Relaxed point defects in BeCoSiNi (P4mm)

Each is one defect in a periodic cell, named by the atoms that it adds and removes. Nearby atoms may have rearranged, and its site needn't be the most stable one. Unless it was free, the lattice is the bulk crystal's, which may come from another functional.

One interstitial H atom (Be8Co8HNi8Si8, net moment 6.4 μB), relaxed in r2SCAN with the lattice free:
33
Lattice="0 0.0001 10.4167 5.4463 0.0001 15.625 0 5.5046 -15.6251" pbc="T T T"
Be 1.364 3.941 -5.193
Si 1.364 4.118 -2.629
Be 1.364 1.581 0.016
Be 1.364 4.123 0.031
Be 4.087 4.129 0.033
Co 0.033 0.009 1.273
Co 2.732 2.771 1.304
Si 1.364 1.404 2.58
Si 1.364 4.134 2.567
Si 4.092 4.151 2.559
Ni 0.01 0.009 3.923
Ni 2.747 2.747 3.919
Be 1.364 1.399 5.24
Be 4.086 4.129 5.242
Co 0 0.009 6.499
Co 2.732 2.751 6.512
Si 1.364 1.388 7.775
Si 4.082 4.151 7.767
Ni 2.731 0.009 9.129
Ni 5.427 2.747 9.128
Ni 2.747 2.775 9.128
Be 4.086 1.393 10.45
H 1.364 0.009 10.575
Co 2.694 0.009 11.689
Co 5.442 2.751 11.72
Si 4.082 1.371 12.975
Ni 2.718 0.009 14.34
Ni 5.427 2.775 14.336
Be 4.087 1.393 15.658
Co 2.728 0.009 16.916
Co 5.442 2.771 16.929
Si 4.092 1.371 18.184
Ni 5.443 0.009 24.754
